Relaxed crystal structures

Cs4SiS4 (P42/nmc), relaxed in r2SCAN:
{"group": "P4_2/nmc", "origin": 2, "cell": {"a": 9.527, "c": 7.156}, "sites": [["Cs", "8g", 0.25, 0.0311, 0.5999], ["Si", "2a", 0.75, 0.25, 0.75], ["S", "8g", 0.25, 0.5624, 0.0832]]}
